Relaxed surfaces of La2AlO4 (I4/mmm)

Miller indices refer to the conventional cell with roughly a = 3.8 Å, c = 12.4 Å. A slab's termination, or an adsorbate's site, needn't be the most stable one. Unless it was free, the lattice is the bulk crystal's, which may come from another functional.

A (112) slab (10 Al, 20 La and 40 O atoms), relaxed in r2SCAN with the first 24 atoms held:
70
Lattice="6.848 0 0 0 10.6476 0 0 0 27.9028" pbc="T T F"
O 2.955 0 11.956
La 3.053 2.662 11.997
O 2.955 5.324 11.956
La 3.053 7.986 11.997
Al 4.779 0 12.725
Al 4.779 5.324 12.725
O 6.602 0 13.494
La 6.504 2.662 13.453
O 6.602 5.324 13.494
La 6.504 7.986 13.453
O 4.261 1.331 13.951
O 4.261 3.993 13.951
O 4.261 6.655 13.951
O 4.261 9.317 13.951
La 2.019 0 14.45
O 1.92 2.662 14.408
La 2.019 5.324 14.45
O 1.92 7.986 14.408
Al 3.744 2.662 15.178
Al 3.744 7.986 15.178
La 5.469 0 15.906
O 5.567 2.662 15.947
La 5.469 5.324 15.906
O 5.567 7.986 15.947
Al 0.281 0.005 7.925
La 1.507 2.956 8.611
La 1.537 7.695 8.636
O 2.188 5.296 8.684
O 1.908 0.041 8.891
O 6.329 1.291 9.076
O 6.342 3.952 9.132
O 6.36 9.369 9.078
O 6.37 6.711 9.153
La 4.135 0.001 9.505
La 4.357 5.337 9.494
O 3.829 2.628 9.596
O 3.854 8.043 9.572
Al 5.679 2.632 10.18
Al 5.702 8.037 10.19
La 0.701 5.34 10.944
La 0.643 0.016 11.01
O 0.903 2.635 11.04
O 0.882 8.055 11.092
O 5.291 1.332 11.496
O 5.29 3.977 11.509
O 5.288 6.682 11.512
O 5.285 9.332 11.489
O 3.231 1.33 16.407
O 3.237 3.977 16.413
O 3.234 6.628 16.391
O 3.232 9.333 16.394
O 0.793 5.254 16.81
O 0.772 0.026 16.863
La 1.032 2.646 16.893
La 0.974 7.97 16.959
Al 2.843 0.03 17.722
Al 2.821 5.273 17.713
O 4.694 0.034 18.307
O 4.669 5.266 18.331
La 4.387 2.661 18.397
La 4.166 7.973 18.409
O 2.152 6.599 18.75
O 2.193 1.371 18.827
O 2.162 3.94 18.825
O 2.181 9.357 18.771
O 6.615 2.621 19.011
O 6.335 8.014 19.219
La 0.138 5.614 19.267
La 0.167 10.353 19.292
Al 1.393 2.657 19.978

A (112) slab (5 Al, 10 La and 20 O atoms), relaxed in r2SCAN with the first 12 atoms held:
35
Lattice="5.3238 0 0 0 6.848 0 0 0 27.175" pbc="T T F"
O 1.331 5.296 11.499
O 3.993 5.296 11.499
O 0 2.955 11.956
La 2.662 3.053 11.997
Al 0 4.779 12.725
La 2.662 6.504 13.453
O 0 6.602 13.494
O 1.331 4.261 13.951
O 3.993 4.261 13.951
O 2.662 1.92 14.408
La 0 2.019 14.45
Al 2.662 3.744 15.178
Al 0 0.201 7.851
La 2.662 1.659 8.643
O 0 1.943 8.728
O 1.302 6.412 9.105
O 4.022 6.412 9.105
O 2.662 3.936 9.541
La 0 4.153 9.562
Al 2.662 5.762 10.191
La 0 0.688 11.006
O 2.662 0.829 11.066
La 0 5.402 15.866
O 2.662 5.582 15.941
O 1.314 3.227 16.382
O 4.009 3.227 16.382
O 0 0.673 16.814
La 2.662 1.03 17.055
Al 0 2.924 17.725
O 0 4.737 18.28
La 2.662 4.238 18.481
O 1.285 2.19 18.76
O 4.038 2.19 18.76
O 2.662 6.421 18.976
La 0 0.278 19.253

A (102) slab (7 Al, 14 La and 28 O atoms), relaxed in r2SCAN:
49
Lattice="3.7645 0 0 0 14.6943 0 0 0 26.6524" pbc="T T F"
La 0 6.92 7.762
O 0 11.748 8.495
O 0 14.558 8.473
Al 1.882 4.571 8.551
O 0 4.68 8.71
La 1.882 13.092 8.97
La 0 1.913 9.073
O 0 8.728 9.222
O 1.882 6.197 9.716
Al 0 10.497 9.72
O 1.882 3.492 10.129
O 1.882 10.678 10.084
O 1.882 0.838 10.746
La 1.882 8.272 10.808
La 0 5.022 11.107
O 0 12.649 11.358
Al 1.882 2.505 11.711
O 0 2.57 11.745
O 0 9.812 11.678
La 0 0.029 12.301
O 0 7.131 12.367
La 1.882 11.427 12.434
O 1.882 4.288 12.805
O 1.882 1.561 13.326
Al 0 8.908 13.326
O 1.882 8.908 13.326
O 1.882 13.528 13.848
La 1.882 6.389 14.218
O 0 10.684 14.286
La 0 3.093 14.351
O 0 0.552 14.907
Al 1.882 0.617 14.941
O 0 8.004 14.974
O 0 5.167 15.294
La 0 12.794 15.545
La 1.882 9.543 15.845
O 1.882 2.284 15.907
O 1.882 14.324 16.524
O 1.882 7.138 16.569
Al 0 7.318 16.933
O 1.882 11.619 16.936
O 0 9.088 17.43
La 0 1.208 17.579
La 1.882 4.723 17.683
O 0 13.136 17.943
Al 1.882 13.245 18.101
O 0 3.257 18.179
O 0 6.068 18.158
La 0 10.896 18.89

A (001) slab (2 Al, 4 La and 8 O atoms), relaxed in r2SCAN:
14
Lattice="3.7645 0 0 0 3.7645 0 0 0 25.9077" pbc="T T F"
O 0 0 7.872
La 1.882 1.882 7.948
Al 0 0 9.786
O 1.882 0 9.804
O 0 1.882 9.804
La 1.882 1.882 11.673
O 0 0 11.788
O 1.882 1.882 14.119
La 0 0 14.234
O 1.882 0 16.104
O 0 1.882 16.104
Al 1.882 1.882 16.122
La 0 0 17.96
O 1.882 1.882 18.035

A (101) slab (8 Al, 16 La and 32 O atoms), relaxed in r2SCAN with the first 22 atoms held:
56
Lattice="3.7645 0 0 0 13.1685 0 0 0 30.0696" pbc="T T F"
O 1.882 3.612 12.665
O 0 10.196 12.665
O 0 5.508 13.231
Al 1.882 5.508 13.231
Al 0 12.092 13.231
O 1.882 12.092 13.231
O 0 0.82 13.797
O 1.882 7.405 13.797
La 0 3.176 14.499
La 1.882 9.76 14.499
O 1.882 4.97 15.035
O 0 11.554 15.035
La 1.882 0.18 15.57
La 0 6.764 15.57
O 1.882 2.535 16.273
O 0 9.12 16.273
O 0 4.432 16.838
Al 1.882 4.432 16.838
Al 0 11.016 16.838
O 1.882 11.016 16.838
O 1.882 6.328 17.404
O 0 12.913 17.404
O 0 0.858 7.935
La 1.882 2.104 8.388
La 0 8.762 8.466
Al 1.882 6.208 8.704
O 1.882 4.431 9.089
O 0 11.095 9.201
O 0 6.535 9.412
Al 0 12.91 9.379
O 1.882 0.01 9.645
O 0 2.166 10.347
O 1.882 8.737 10.296
La 0 4.464 10.813
La 1.882 10.947 10.897
O 0 12.678 11.414
O 1.882 6.064 11.48
La 0 7.741 11.789
La 1.882 1.242 11.886
La 0 2.113 18.184
La 1.882 8.784 18.281
O 0 10.46 18.589
O 1.882 3.846 18.656
La 0 5.577 19.172
La 1.882 12.06 19.256
O 1.882 1.19 19.723
O 0 7.787 19.773
O 0 3.346 20.424
Al 1.882 3.614 20.691
O 1.882 9.989 20.658
O 1.882 5.429 20.869
O 0 12.093 20.981
Al 0 10.317 21.366
La 1.882 7.762 21.603
La 0 1.252 21.681
O 1.882 2.498 22.135
